Relaxed structures: P4/mbm V3B2(110) on P-3m1 Nd2O2Se(01-11)

4 cells of V3B2(110) on 3 of Nd2O2Se(01-11), with [1-1-2] along [10-1-1]; the film is strained by −0.3% and −2.9% in the plane and +1.0% along its normal. The learned potential PET-MAD placed the film on the substrate, for up to three pairs of terminations. DFT then relaxed up to 6 Å on each side of the interface, with the rest of the substrate held and the rest of the film rigid, and the same atoms of each slab alone.

The interface (48 B, 36 Nd, 36 O, 18 Se and 72 V atoms), relaxed in r2SCAN+rVV10:
210
Lattice="5.9858 7.8274 0 -5.9858 7.8274 0 0 0 44.8" pbc="T T F"
O -0.003 3.271 7.258
O -1.998 11.098 7.258
O 1.993 11.098 7.258
Se -1.998 7.625 7.774
Se 1.993 7.625 7.774
Nd -3.996 10.026 7.831
Nd -0.005 10.026 7.831
Nd 3.985 10.026 7.831
Se -0.002 15.452 7.774
Nd -3.994 5.339 8.225
Nd -0.003 5.339 8.225
Nd 3.988 5.339 8.225
O -1.996 4.311 9.024
O 1.995 4.311 9.024
O 0 12.139 9.024
O -3.992 9.511 10.205
O -0.001 9.511 10.205
O 3.989 9.511 10.205
Nd -0.004 0.613 10.986
Nd -1.999 8.44 10.986
Nd 1.991 8.44 10.986
Se -3.993 6.133 11.157
Se -0.002 6.133 11.157
Se 3.989 6.133 11.157
Nd -1.997 3.806 11.341
Nd 1.994 3.806 11.341
Nd -0.002 11.633 11.341
O 0 2.727 12.126
O -1.995 10.554 12.126
O 1.995 10.554 12.126
O 0 0.127 13.415
O -1.995 7.954 13.415
O 1.995 7.954 13.415
Nd -3.991 6.903 14.181
Nd 0 6.903 14.181
Nd 3.991 6.903 14.181
Se -1.995 4.578 14.321
Se 1.995 4.578 14.321
Se 0 12.405 14.321
Nd 0 2.252 14.46
Nd -1.995 10.079 14.46
Nd 1.995 10.079 14.46
O -3.991 9.028 15.227
O 0 9.028 15.227
O 3.991 9.028 15.227
O -3.991 6.428 16.515
O 0 6.428 16.515
O 3.991 6.428 16.515
Nd -1.995 5.377 17.282
Nd 1.995 5.377 17.282
Nd 0 13.204 17.282
Se 0 3.052 17.422
Se -1.995 10.879 17.422
Se 1.995 10.879 17.422
Nd -3.991 8.554 17.561
Nd 0 8.554 17.561
Nd 3.991 8.554 17.561
O -1.995 7.502 18.328
O 1.995 7.502 18.328
O 0 15.33 18.328
O -1.996 4.941 19.63
O 1.979 4.938 19.621
O 0.014 12.765 19.621
Nd -1.996 11.725 20.345
Nd -0.007 3.909 20.395
Nd 2 11.736 20.395
Se -3.998 9.334 20.479
Se 0.005 9.334 20.479
Se 3.989 9.358 20.537
Nd -1.996 7.023 20.699
Nd 1.991 7.04 20.686
Nd 0.001 14.868 20.686
O 3.989 6.038 21.436
O -3.993 6.04 21.501
O 0 6.04 21.501
O -1.998 11.149 22.538
O -0.036 3.411 22.652
O 2.026 11.239 22.652
Nd -3.96 10.127 23.32
Nd -0.036 10.127 23.32
Nd 3.988 10.26 23.418
Nd 3.988 5.413 23.825
Nd 0.114 5.348 23.971
Se 2.081 7.923 24.024
Se 5.895 7.923 24.024
Nd 1.875 13.176 23.971
Se -1.998 7.678 24.237
O 2.09 4.316 24.35
O -0.101 12.143 24.351
O -2 4.242 25.224
V 3.986 8.929 26.027
V 0.905 1.435 26.083
V 1.082 9.261 26.084
V -1.999 9.49 26.068
V 2.366 3.583 26.23
V -0.379 11.41 26.23
V -3.481 7.381 26.439
V -0.518 7.38 26.439
V -0.595 3.348 26.459
V 2.429 7.173 26.477
V 2.581 11.175 26.459
V -0.443 15.001 26.477
V -2 5.378 27.058
V 0.938 5.392 27.224
V 3.986 5.378 27.229
V 1.048 13.22 27.223
B -3.521 9.354 27.602
B -0.478 9.353 27.602
B -0.526 1.409 27.651
B 2.512 9.236 27.651
V -2 2.832 28.521
V 0.962 2.856 28.53
B -0.543 4.498 28.51
B 2.462 4.48 28.518
B -3.461 6.27 28.51
B -0.539 6.27 28.51
V -4.98 7.898 28.546
V -2 7.931 28.489
V 0.98 7.898 28.546
V -2 10.704 28.494
V 1.024 10.683 28.53
B -0.476 12.308 28.518
B 2.529 12.326 28.51
B 2.472 6.237 28.559
V 3.986 7.852 28.564
B -0.485 14.064 28.559
B -0.505 1.449 29.434
B -3.494 9.315 29.405
B -0.505 9.315 29.406
B 2.491 9.276 29.434
V -2 5.386 29.977
V 0.976 5.376 29.999
V 3.986 5.361 30.003
V 1.01 13.203 29.999
V -0.51 3.418 30.553
V 2.483 3.421 30.552
V -3.487 7.34 30.55
V -0.513 7.34 30.55
V 2.483 7.324 30.568
V 5.489 7.324 30.568
V -0.497 11.248 30.552
V 2.496 11.245 30.553
V 0.995 1.466 31.133
V -2 9.297 31.122
V 0.99 9.293 31.133
V 3.986 9.284 31.139
B -3.496 5.377 31.7
B -0.503 5.377 31.7
B 2.49 5.377 31.7
B -0.503 13.204 31.7
B -0.504 2.341 32.588
V -1.999 3.984 32.59
V 0.994 3.984 32.59
V -4.993 6.771 32.589
V -2 6.771 32.589
V 0.993 6.771 32.589
V 3.986 6.771 32.589
B -3.497 8.412 32.587
B -0.504 8.412 32.587
B 2.489 8.412 32.587
B 5.481 8.412 32.587
B -3.497 10.168 32.588
B -0.504 10.168 32.588
B 2.489 10.168 32.588
V -1.999 11.811 32.59
V 0.994 11.811 32.59
B -3.496 5.378 33.495
B -0.503 5.378 33.495
B 2.49 5.378 33.495
B -0.503 13.205 33.495
V 0.993 1.463 34.034
V -2 9.29 34.034
V 0.993 9.29 34.034
V 3.986 9.29 34.034
V -0.503 3.41 34.618
V 2.49 3.41 34.618
V -3.496 7.344 34.62
V -0.503 7.344 34.62
V 2.49 7.344 34.62
V 5.482 7.344 34.62
V -0.503 11.237 34.618
V 2.49 11.237 34.618
V -1.999 5.378 35.241
V 0.994 5.378 35.241
V 3.987 5.378 35.241
V 0.994 13.205 35.241
B -0.504 1.464 35.7
B -3.497 9.291 35.7
B -0.504 9.291 35.7
B 2.489 9.291 35.7
B -0.503 4.515 36.536
B 2.49 4.515 36.536
B -3.496 6.24 36.538
B -0.503 6.24 36.538
B 2.49 6.24 36.538
B -0.503 12.342 36.536
B 2.49 12.342 36.536
B -0.503 14.067 36.538
V -2.002 2.856 36.724
V 0.991 2.856 36.724
V -4.993 7.902 36.723
V -2 7.902 36.723
V 0.993 7.902 36.723
V 3.986 7.902 36.723
V -2.002 10.683 36.724
V 0.991 10.683 36.724
B -0.502 1.464 37.386
B -3.495 9.291 37.386
B -0.502 9.291 37.386
B 2.491 9.291 37.386

The strained slab of P4/mbm V3B2(110) alone (48 B and 72 V atoms), relaxed in r2SCAN+rVV10:
120
Lattice="5.9858 7.8274 0 -5.9858 7.8274 0 0 0 25.6" pbc="T T F"
V 0.991 1.46 7.139
V -2.002 9.287 7.139
V 0.991 9.287 7.139
V 3.984 9.287 7.139
V -0.505 3.391 7.515
V 2.488 3.391 7.515
V -3.498 7.354 7.515
V -0.505 7.354 7.515
V 2.488 7.354 7.515
V 5.481 7.354 7.515
V -0.505 11.218 7.515
V 2.488 11.218 7.515
V -2.002 5.373 8.217
V 0.991 5.373 8.217
V 3.984 5.373 8.217
V 0.991 13.2 8.217
B -0.505 1.459 8.707
B -3.498 9.287 8.707
B -0.505 9.287 8.707
B 2.487 9.287 8.707
V -2.002 2.852 9.597
V 0.991 2.852 9.597
B -0.505 4.491 9.57
B 2.488 4.491 9.57
B -3.498 6.255 9.57
B -0.505 6.255 9.57
B 2.488 6.255 9.57
V -4.995 7.893 9.597
V -2.002 7.893 9.597
V 0.991 7.893 9.597
V 3.984 7.893 9.597
V -2.002 10.68 9.597
V 0.991 10.68 9.597
B -0.505 12.318 9.57
B 2.488 12.318 9.57
B -0.505 14.082 9.57
B -0.505 1.459 10.504
B -3.498 9.287 10.504
B -0.505 9.287 10.504
B 2.487 9.287 10.504
V -2.002 5.373 11.049
V 0.991 5.373 11.049
V 3.984 5.373 11.049
V 0.991 13.2 11.049
V -0.505 3.423 11.62
V 2.488 3.424 11.62
V -3.498 7.322 11.62
V -0.505 7.322 11.62
V 2.488 7.322 11.62
V 5.481 7.322 11.62
V -0.505 11.251 11.62
V 2.488 11.251 11.62
V 0.991 1.459 12.201
V -2.002 9.287 12.201
V 0.991 9.287 12.201
V 3.984 9.287 12.201
B -3.498 5.373 12.764
B -0.505 5.373 12.764
B 2.488 5.373 12.764
B -0.505 13.2 12.764
B -0.506 2.337 13.652
V -2.001 3.98 13.653
V 0.992 3.98 13.653
V -4.995 6.766 13.652
V -2.002 6.766 13.652
V 0.991 6.766 13.652
V 3.984 6.766 13.652
B -3.499 8.408 13.651
B -0.506 8.408 13.651
B 2.487 8.408 13.651
B 5.48 8.408 13.651
B -3.499 10.164 13.652
B -0.506 10.164 13.652
B 2.487 10.164 13.652
V -2.001 11.807 13.653
V 0.992 11.807 13.653
B -3.498 5.373 14.558
B -0.505 5.373 14.558
B 2.488 5.373 14.558
B -0.505 13.201 14.558
V 0.991 1.459 15.098
V -2.002 9.286 15.098
V 0.991 9.286 15.098
V 3.984 9.286 15.098
V -0.505 3.406 15.681
V 2.488 3.406 15.681
V -3.498 7.34 15.683
V -0.505 7.34 15.683
V 2.488 7.34 15.683
V 5.481 7.34 15.683
V -0.505 11.233 15.681
V 2.488 11.233 15.681
V -2.001 5.373 16.305
V 0.992 5.373 16.305
V 3.985 5.373 16.305
V 0.992 13.201 16.305
B -0.506 1.46 16.764
B -3.499 9.287 16.764
B -0.506 9.287 16.764
B 2.487 9.287 16.764
B -0.505 4.511 17.6
B 2.488 4.511 17.6
B -3.498 6.236 17.601
B -0.505 6.236 17.601
B 2.488 6.236 17.601
B -0.505 12.338 17.6
B 2.488 12.338 17.6
B -0.505 14.063 17.601
V -2.003 2.852 17.787
V 0.99 2.852 17.787
V -4.995 7.898 17.787
V -2.002 7.898 17.787
V 0.991 7.898 17.787
V 3.984 7.898 17.787
V -2.003 10.679 17.787
V 0.99 10.679 17.787
B -0.504 1.46 18.45
B -3.497 9.287 18.45
B -0.504 9.287 18.45
B 2.489 9.287 18.45

The interface (48 B, 36 Nd, 36 O, 18 Se and 72 V atoms), relaxed in r2SCAN+rVV10:
210
Lattice="5.9858 7.8274 0 -5.9858 7.8274 0 0 0 44.8" pbc="T T F"
O -0.003 3.271 7.008
O -1.998 11.098 7.008
O 1.993 11.098 7.008
Se -1.998 7.625 7.524
Se 1.993 7.625 7.524
Se -0.002 15.452 7.524
Nd -3.996 10.026 7.581
Nd -0.005 10.026 7.581
Nd 3.985 10.026 7.581
Nd -3.994 5.339 7.976
Nd -0.003 5.339 7.976
Nd 3.988 5.339 7.976
O -1.996 4.311 8.774
O 1.995 4.311 8.774
O 0 12.139 8.774
O -3.992 9.511 9.955
O -0.001 9.511 9.955
O 3.989 9.511 9.955
Nd -0.004 0.613 10.736
Nd -1.999 8.44 10.736
Nd 1.991 8.44 10.736
Se -3.993 6.133 10.908
Se -0.002 6.133 10.908
Se 3.989 6.133 10.908
Nd -1.997 3.806 11.091
Nd 1.994 3.806 11.091
Nd -0.002 11.633 11.091
O 0 2.727 11.877
O -1.995 10.554 11.877
O 1.995 10.554 11.877
O 0 0.127 13.165
O -1.995 7.954 13.165
O 1.995 7.954 13.165
Nd -3.991 6.903 13.932
Nd 0 6.903 13.932
Nd 3.991 6.903 13.932
Se -1.995 4.578 14.071
Se 1.995 4.578 14.071
Se 0 12.405 14.071
Nd 0 2.252 14.211
Nd -1.995 10.079 14.211
Nd 1.995 10.079 14.211
O -3.991 9.028 14.977
O 0 9.028 14.977
O 3.991 9.028 14.977
O -3.991 6.428 16.266
O 0 6.428 16.266
O 3.991 6.428 16.266
Nd -1.995 5.377 17.032
Nd 1.995 5.377 17.032
Nd 0 13.204 17.032
Se 0 3.052 17.172
Se -1.995 10.879 17.172
Se 1.995 10.879 17.172
Nd -3.991 8.554 17.312
Nd 0 8.554 17.312
Nd 3.991 8.554 17.312
O -1.995 7.502 18.078
O 1.995 7.502 18.078
O 0 15.33 18.078
O -2.038 4.901 19.354
O 1.993 4.889 19.353
O 0.051 12.727 19.353
Nd 1.999 11.673 20.121
Nd -0.005 3.946 20.166
Se -0.036 9.364 20.246
Se 4.03 9.364 20.244
Nd -1.986 11.777 20.163
Se -3.987 9.384 20.28
Nd -2.009 6.995 20.422
Nd 1.995 7.01 20.399
Nd 0.02 14.824 20.42
O -0.029 6.062 21.021
O 4.022 6.071 20.995
O -3.985 5.907 21.312
O 2 11.106 22.433
O -0.011 3.526 22.584
O -1.977 11.364 22.584
Nd -0.057 10.102 23.054
Nd 4.049 10.09 23.053
Nd -3.981 10.206 23.112
Se 2.003 7.522 23.421
Se -2.099 7.68 23.501
Se 0.116 15.5 23.497
Nd -3.983 5.253 23.654
Nd -0.054 5.237 24.332
Nd -1.932 13.072 24.367
O -2.186 4.093 24.581
O 0.209 11.925 24.587
O 1.989 3.898 24.861
V -3.974 8.368 25.431
V -1.275 8.648 25.598
V 5.301 8.644 25.598
V 2.008 8.678 25.55
V 0.439 10.696 26.104
V 3.585 10.695 26.101
V 0.691 2.814 26.226
V -2.642 10.639 26.232
B -0.924 6.773 26.74
B 4.955 6.772 26.742
B -3.972 6.783 26.76
B 2.018 6.76 26.773
B -0.954 1.971 27.512
B -0.921 3.696 27.521
V -2.452 5.392 27.5
V 0.519 8.17 27.528
V 3.512 8.17 27.526
B -1.002 9.797 27.518
B 2.014 9.816 27.474
B -1.035 11.522 27.527
B 2.015 11.537 27.487
V 0.496 13.219 27.502
V 0.546 5.376 27.596
V 3.485 5.375 27.599
V -5.479 8.145 27.596
V -2.464 8.146 27.596
B -3.973 9.762 27.614
B 2.015 3.69 27.688
B -3.971 6.723 28.477
B -0.971 6.743 28.479
B 5.001 6.743 28.48
B 2.015 6.772 28.507
V 0.515 2.819 29.044
V -2.471 10.647 29.043
V 0.516 10.667 28.977
V 3.514 10.667 28.975
V 2.015 12.609 29.543
V -0.98 4.783 29.556
V 2.015 4.796 29.602
V -3.971 8.692 29.611
V -0.97 8.704 29.591
V 2.016 8.724 29.58
V 5.001 8.706 29.59
V -0.975 12.611 29.558
V -2.47 6.731 30.17
V 0.516 6.75 30.169
V 3.515 6.751 30.169
V 0.515 14.558 30.17
B -0.985 2.836 30.717
B 2.015 2.829 30.73
B -0.97 10.663 30.719
B 2.016 10.669 30.708
V 0.519 1.434 31.62
V -2.474 4.222 31.62
V 0.519 4.222 31.62
B -3.97 5.868 31.62
B -0.978 5.868 31.62
B 2.015 5.868 31.62
B -3.97 7.616 31.62
B -0.978 7.616 31.62
B 2.016 7.616 31.62
B 5.008 7.616 31.62
V -2.474 9.262 31.62
V 0.519 9.262 31.62
V 3.512 9.262 31.62
V -2.474 12.049 31.62
V 0.519 12.049 31.62
B -0.978 13.695 31.62
B -0.978 2.84 32.512
B 2.015 2.84 32.512
B -0.978 10.667 32.512
B 2.015 10.667 32.512
V -2.474 6.736 33.055
V 0.519 6.736 33.055
V 3.512 6.736 33.055
V 0.519 14.563 33.055
V -3.971 8.707 33.617
V -0.978 8.707 33.617
V 2.015 8.707 33.617
V 5.008 8.707 33.617
V -0.977 4.784 33.683
V 2.016 4.784 33.683
V -0.977 12.611 33.683
V 2.016 12.612 33.683
V 0.518 2.834 34.206
V -2.475 10.662 34.206
V 0.518 10.662 34.206
V 3.511 10.662 34.206
B -3.97 6.728 34.745
B -0.977 6.728 34.745
B 2.016 6.728 34.745
B 5.009 6.728 34.745
V -5.467 8.153 35.631
V -2.474 8.153 35.631
V 0.519 8.153 35.631
V 3.512 8.153 35.631
B -0.979 1.948 35.65
B -0.979 3.704 35.699
B 2.015 3.704 35.699
B -3.972 9.776 35.65
B -0.979 9.776 35.65
B 2.014 9.776 35.65
B -0.978 11.531 35.699
B 2.015 11.531 35.699
V -2.473 5.405 35.758
V 0.52 5.405 35.758
V 3.513 5.405 35.758
V 0.52 13.233 35.758
B -3.97 6.809 36.468
B -0.977 6.809 36.468
B 2.016 6.809 36.468
B 5.009 6.809 36.468
V 0.517 2.716 36.988
V -2.476 10.543 36.988
V 0.517 10.543 36.988
V 3.51 10.543 36.988
V -3.976 8.665 37.617
V -0.983 8.665 37.617
V 2.01 8.665 37.617
V 5.003 8.665 37.617

The strained slab of P4/mbm V3B2(110) alone (48 B and 72 V atoms), relaxed in r2SCAN+rVV10:
120
Lattice="5.9858 7.8274 0 -5.9858 7.8274 0 0 0 25.6" pbc="T T F"
V -3.99 8.783 6.749
V -0.998 8.783 6.749
V 1.995 8.783 6.749
V 4.988 8.783 6.749
V 0.502 2.727 7.375
V -2.491 10.555 7.375
V 0.502 10.555 7.375
V 3.495 10.555 7.375
B -3.987 6.839 7.975
B -0.994 6.839 7.976
B 1.998 6.839 7.976
B 4.991 6.839 7.975
B -0.994 1.978 8.75
B -0.995 3.723 8.697
B 1.998 3.723 8.697
V -2.491 5.429 8.696
V 0.502 5.429 8.696
V 3.495 5.429 8.696
B -3.987 9.805 8.75
B -0.994 9.805 8.75
B 1.999 9.805 8.75
B -0.995 11.55 8.697
B 1.998 11.55 8.697
V 0.502 13.256 8.696
V -5.484 8.171 8.766
V -2.491 8.171 8.766
V 0.502 8.171 8.766
V 3.495 8.171 8.766
B -3.988 6.769 9.695
B -0.995 6.769 9.695
B 1.998 6.769 9.695
B 4.991 6.769 9.695
V 0.502 2.86 10.192
V -2.491 10.688 10.192
V 0.502 10.688 10.192
V 3.495 10.688 10.192
V -0.995 4.805 10.737
V 1.998 4.805 10.737
V -0.995 12.633 10.737
V 1.998 12.633 10.737
V -3.987 8.73 10.781
V -0.994 8.73 10.781
V 1.998 8.73 10.781
V 4.991 8.73 10.781
V -2.491 6.756 11.36
V 0.502 6.756 11.36
V 3.495 6.756 11.36
V 0.502 14.583 11.36
B -0.995 2.86 11.901
B 1.998 2.86 11.901
B -0.994 10.687 11.901
B 1.998 10.687 11.901
V 0.502 1.455 12.803
V -2.491 4.242 12.802
V 0.502 4.242 12.802
B -3.988 5.888 12.802
B -0.995 5.888 12.802
B 1.998 5.888 12.802
B -3.988 7.636 12.802
B -0.995 7.636 12.802
B 1.998 7.636 12.802
B 4.991 7.636 12.802
V -2.491 9.282 12.803
V 0.502 9.282 12.803
V 3.495 9.282 12.803
V -2.491 12.07 12.802
V 0.502 12.07 12.802
B -0.995 13.715 12.802
B -0.995 2.86 13.695
B 1.998 2.86 13.695
B -0.995 10.688 13.695
B 1.998 10.688 13.695
V -2.491 6.756 14.238
V 0.502 6.756 14.238
V 3.495 6.756 14.238
V 0.502 14.584 14.238
V -3.988 8.728 14.8
V -0.995 8.728 14.8
V 1.998 8.728 14.8
V 4.991 8.728 14.8
V -0.994 4.804 14.866
V 1.999 4.804 14.866
V -0.994 12.632 14.866
V 1.999 12.632 14.866
V 0.501 2.854 15.389
V -2.492 10.682 15.389
V 0.501 10.682 15.389
V 3.494 10.682 15.389
B -3.987 6.748 15.927
B -0.994 6.748 15.927
B 1.998 6.748 15.927
B 4.992 6.748 15.927
B -0.996 1.969 16.833
V -5.484 8.173 16.813
V -2.491 8.173 16.813
V 0.502 8.173 16.813
V 3.495 8.173 16.813
B -3.989 9.796 16.833
B -0.996 9.796 16.833
B 1.997 9.796 16.833
B -0.996 3.724 16.881
B 1.997 3.724 16.881
V -2.49 5.426 16.94
V 0.503 5.426 16.94
V 3.496 5.426 16.94
B -0.996 11.551 16.881
B 1.997 11.551 16.881
V 0.503 13.253 16.94
B -3.987 6.83 17.65
B -0.994 6.83 17.65
B 1.999 6.83 17.65
B 4.992 6.83 17.65
V 0.499 2.736 18.171
V -2.493 10.563 18.171
V 0.499 10.563 18.171
V 3.493 10.563 18.171
V -3.993 8.685 18.799
V -1 8.685 18.799
V 1.993 8.685 18.799
V 4.986 8.685 18.799

The interface (48 B, 36 Nd, 36 O, 18 Se and 72 V atoms), relaxed in r2SCAN+rVV10:
210
Lattice="5.9858 7.8274 0 -5.9858 7.8274 0 0 0 43.2" pbc="T T F"
O -0.003 3.271 6.618
O -1.998 11.098 6.618
O 1.993 11.098 6.618
Se -1.998 7.625 7.134
Se 1.993 7.625 7.134
Se -0.002 15.452 7.134
Nd -3.996 10.026 7.191
Nd -0.005 10.026 7.191
Nd 3.985 10.026 7.191
Nd -3.994 5.339 7.585
Nd -0.003 5.339 7.585
Nd 3.988 5.339 7.585
O -1.996 4.311 8.383
O 1.995 4.311 8.383
O 0 12.139 8.383
O -3.992 9.511 9.565
O -0.001 9.511 9.565
O 3.989 9.511 9.565
Nd -0.004 0.613 10.346
Nd -1.999 8.44 10.346
Nd 1.991 8.44 10.346
Se -3.993 6.133 10.517
Se -0.002 6.133 10.517
Se 3.989 6.133 10.517
Nd -1.997 3.806 10.701
Nd 1.994 3.806 10.701
Nd -0.002 11.633 10.701
O 0 2.727 11.486
O -1.995 10.554 11.486
O 1.995 10.554 11.486
O 0 0.127 12.775
O -1.995 7.954 12.775
O 1.995 7.954 12.775
Nd -3.991 6.903 13.541
Nd 0 6.903 13.541
Nd 3.991 6.903 13.541
Se -1.995 4.578 13.681
Se 1.995 4.578 13.681
Se 0 12.405 13.681
Nd 0 2.252 13.82
Nd -1.995 10.079 13.82
Nd 1.995 10.079 13.82
O -3.991 9.028 14.587
O 0 9.028 14.587
O 3.991 9.028 14.587
O -3.991 6.428 15.875
O 0 6.428 15.875
O 3.991 6.428 15.875
Nd -1.995 5.377 16.642
Nd 1.995 5.377 16.642
Nd 0 13.204 16.642
Se 0 3.052 16.782
Se -1.995 10.879 16.782
Se 1.995 10.879 16.782
Nd -3.991 8.554 16.921
Nd 0 8.554 16.921
Nd 3.991 8.554 16.921
O -1.995 7.502 17.688
O 1.995 7.502 17.688
O 0 15.33 17.688
O -1.953 4.909 18.971
O 1.995 4.936 18.992
O -0.042 12.737 18.972
Nd 1.995 11.697 19.681
Nd 0.019 3.9 19.776
Se -0.012 9.348 19.847
Se 4.002 9.348 19.847
Nd -2.014 11.728 19.776
Se -3.99 9.361 19.861
Nd -1.989 7.018 20.029
Nd -0.006 14.846 20.029
Nd 1.995 7.023 20.065
O -3.99 5.983 20.707
O 0.012 6.01 20.862
O 3.979 6.01 20.862
O 1.996 11.156 21.903
O 0.092 3.442 22.1
O -2.087 11.27 22.1
Nd -3.99 10.053 22.735
Nd 0.012 10.125 22.704
Nd 3.979 10.125 22.704
Se -5.942 7.779 22.981
Se -2.038 7.779 22.981
Nd -3.99 5.463 23.097
Nd -0.123 5.48 23.314
Nd 4.114 5.48 23.314
Se 1.995 7.781 23.352
O -2.108 4.373 23.702
O 0.113 12.201 23.702
O 1.996 4.556 24.484
B -0.969 2.07 25.147
B -1.025 9.897 25.147
B 1.996 9.982 25.055
B -3.99 9.754 25.238
V -2.435 3.557 25.575
V -5.532 8.412 25.636
V -2.448 8.412 25.635
V 0.441 11.384 25.575
B 1.996 5.162 25.81
V 0.515 8.539 25.821
V 3.477 8.539 25.822
V 0.538 3.382 25.876
B -3.99 6.792 25.916
B -0.943 6.803 25.95
V -2.532 11.209 25.876
B -0.9 5.098 26.012
B 4.936 6.803 25.95
B -1.094 12.926 26.012
B 1.996 12.928 25.964
B 1.996 6.868 26.081
B -1 2.039 26.815
B -0.993 9.867 26.815
B 1.996 9.924 26.753
B -3.99 9.842 26.869
V -2.476 5.961 27.268
V 0.52 5.97 27.317
V 3.472 5.97 27.317
V 0.482 13.789 27.268
V -0.991 3.991 27.899
V 1.996 4.013 27.88
V -3.99 7.903 27.881
V -0.981 7.926 27.878
V 4.973 7.926 27.878
V 1.996 7.978 27.903
V -1.003 11.819 27.899
V 1.996 11.832 27.881
V 0.497 2.038 28.469
V -2.491 9.865 28.469
V 0.503 9.901 28.453
V 3.489 9.901 28.453
B -3.99 5.961 29.016
B -0.991 5.966 29.027
B 1.996 5.975 29.034
B -1.003 13.794 29.027
B -0.994 2.93 29.925
B 1.996 2.926 29.922
V -2.493 4.576 29.918
V 0.504 4.573 29.925
V 3.488 4.573 29.925
V -5.489 7.355 29.912
V -2.49 7.355 29.912
V 0.5 7.364 29.922
V 3.492 7.364 29.922
B -3.99 8.995 29.92
B -0.992 9.001 29.919
B 1.996 9.013 29.93
B 4.984 9.001 29.919
B -1 10.758 29.925
B 1.996 10.767 29.92
V 0.499 12.404 29.918
B -3.99 5.967 30.824
B -0.997 5.967 30.824
B 1.996 5.967 30.824
B -0.997 13.795 30.824
V 0.499 2.053 31.371
V -2.494 9.881 31.371
V 0.499 9.881 31.371
V 3.492 9.881 31.371
V -0.997 4.014 31.95
V 1.996 4.014 31.95
V -0.997 11.842 31.95
V 1.996 11.842 31.95
V -3.989 7.921 31.951
V -0.996 7.921 31.951
V 1.997 7.921 31.951
V 4.99 7.921 31.951
V -2.493 5.968 32.514
V 0.499 5.968 32.514
V 3.492 5.968 32.514
V 0.499 13.795 32.514
B -0.997 2.053 33.076
B -3.99 9.881 33.076
B -0.997 9.881 33.076
B 1.996 9.881 33.076
V 0.5 0.656 33.975
V -2.493 3.451 33.973
V 0.5 3.451 33.973
B -0.998 5.086 34.002
B 1.995 5.086 34.002
B -3.99 6.847 34.002
B -0.998 6.847 34.002
B 1.995 6.847 34.002
B 4.988 6.847 34.002
V -2.493 8.483 33.975
V 0.5 8.483 33.975
V 3.493 8.483 33.975
V -2.493 11.278 33.973
V 0.5 11.278 33.973
B -0.998 12.914 34.002
B 1.995 12.914 34.002
B -0.997 2.055 34.868
B -3.99 9.882 34.868
B -0.997 9.882 34.868
B 1.995 9.882 34.868
V -2.494 5.967 35.353
V 0.499 5.967 35.353
V 3.492 5.967 35.353
V 0.499 13.794 35.353
V -0.997 4.027 36.082
V 1.996 4.027 36.082
V -3.991 7.911 36.082
V -0.998 7.911 36.082
V 1.995 7.911 36.082
V 4.988 7.911 36.082
V -0.997 11.855 36.082
V 1.996 11.855 36.082
V 0.499 2.057 36.431
V -2.493 9.885 36.431
V 0.5 9.885 36.431
V 3.493 9.885 36.431

The strained slab of P4/mbm V3B2(110) alone (48 B and 72 V atoms), relaxed in r2SCAN+rVV10:
120
Lattice="5.9858 7.8274 0 -5.9858 7.8274 0 0 0 25.6" pbc="T T F"
B -0.996 1.952 7.12
B -3.989 9.779 7.12
B -0.996 9.779 7.12
B 1.997 9.779 7.12
V -2.492 3.342 7.844
V 0.501 3.342 7.844
V -5.485 8.389 7.844
V -2.492 8.389 7.844
V 0.501 8.389 7.844
V 3.494 8.389 7.844
V -2.492 11.169 7.844
V 0.501 11.169 7.844
B -0.996 4.997 7.982
B 1.997 4.997 7.982
B -3.989 6.733 7.982
B -0.996 6.733 7.982
B 1.997 6.733 7.982
B 4.99 6.733 7.982
B -0.996 12.825 7.982
B 1.997 12.825 7.982
B -0.996 1.952 8.83
B -3.989 9.779 8.83
B -0.996 9.779 8.83
B 1.997 9.779 8.83
V -2.492 5.865 9.28
V 0.501 5.865 9.28
V 3.494 5.865 9.28
V 0.501 13.693 9.28
V -0.996 3.897 9.918
V 1.997 3.897 9.918
V -3.989 7.834 9.918
V -0.996 7.834 9.918
V 1.997 7.834 9.918
V 4.99 7.834 9.918
V -0.996 11.724 9.918
V 1.997 11.724 9.918
V 0.501 1.952 10.491
V -2.492 9.779 10.491
V 0.501 9.779 10.491
V 3.494 9.779 10.491
B -3.989 5.865 11.043
B -0.996 5.865 11.043
B 1.997 5.865 11.043
B -0.996 13.693 11.043
B -0.996 2.829 11.946
B 1.997 2.829 11.946
V -2.492 4.473 11.941
V 0.501 4.473 11.941
V -5.485 7.257 11.941
V -2.492 7.257 11.941
V 0.501 7.257 11.941
V 3.494 7.257 11.941
B -3.989 8.901 11.946
B -0.996 8.901 11.946
B 1.997 8.901 11.946
B 4.99 8.901 11.946
B -0.996 10.656 11.946
B 1.997 10.656 11.946
V -2.492 12.301 11.941
V 0.501 12.301 11.941
B -3.989 5.865 12.845
B -0.996 5.865 12.845
B 1.997 5.865 12.845
B -0.996 13.693 12.845
V 0.5 1.951 13.392
V -2.492 9.779 13.392
V 0.501 9.779 13.392
V 3.493 9.779 13.392
V -0.996 3.912 13.97
V 1.997 3.912 13.97
V -3.988 7.819 13.972
V -0.995 7.819 13.972
V 1.998 7.819 13.972
V 4.991 7.819 13.972
V -0.996 11.74 13.97
V 1.997 11.74 13.97
V -2.492 5.866 14.535
V 0.501 5.866 14.535
V 3.494 5.866 14.535
V 0.501 13.693 14.535
B -0.996 1.951 15.097
B -3.989 9.779 15.097
B -0.996 9.779 15.097
B 1.997 9.779 15.097
V -2.492 3.349 15.993
V 0.501 3.349 15.993
B -0.997 4.984 16.022
B 1.996 4.984 16.022
B -3.989 6.745 16.023
B -0.996 6.745 16.023
B 1.996 6.745 16.023
B 4.989 6.745 16.023
V -5.485 8.381 15.996
V -2.492 8.381 15.996
V 0.501 8.381 15.996
V 3.494 8.381 15.996
V -2.492 11.176 15.993
V 0.501 11.176 15.993
B -0.997 12.812 16.022
B 1.996 12.812 16.022
B -0.996 1.953 16.888
B -3.989 9.78 16.888
B -0.996 9.78 16.888
B 1.997 9.78 16.888
V -2.493 5.865 17.374
V 0.5 5.865 17.374
V 3.493 5.865 17.374
V 0.5 13.693 17.374
V -0.995 3.925 18.103
V 1.998 3.925 18.103
V -3.989 7.809 18.102
V -0.997 7.809 18.102
V 1.996 7.809 18.102
V 4.989 7.809 18.102
V -0.995 11.753 18.103
V 1.998 11.753 18.103
V 0.501 1.955 18.451
V -2.492 9.783 18.451
V 0.501 9.783 18.451
V 3.494 9.783 18.451
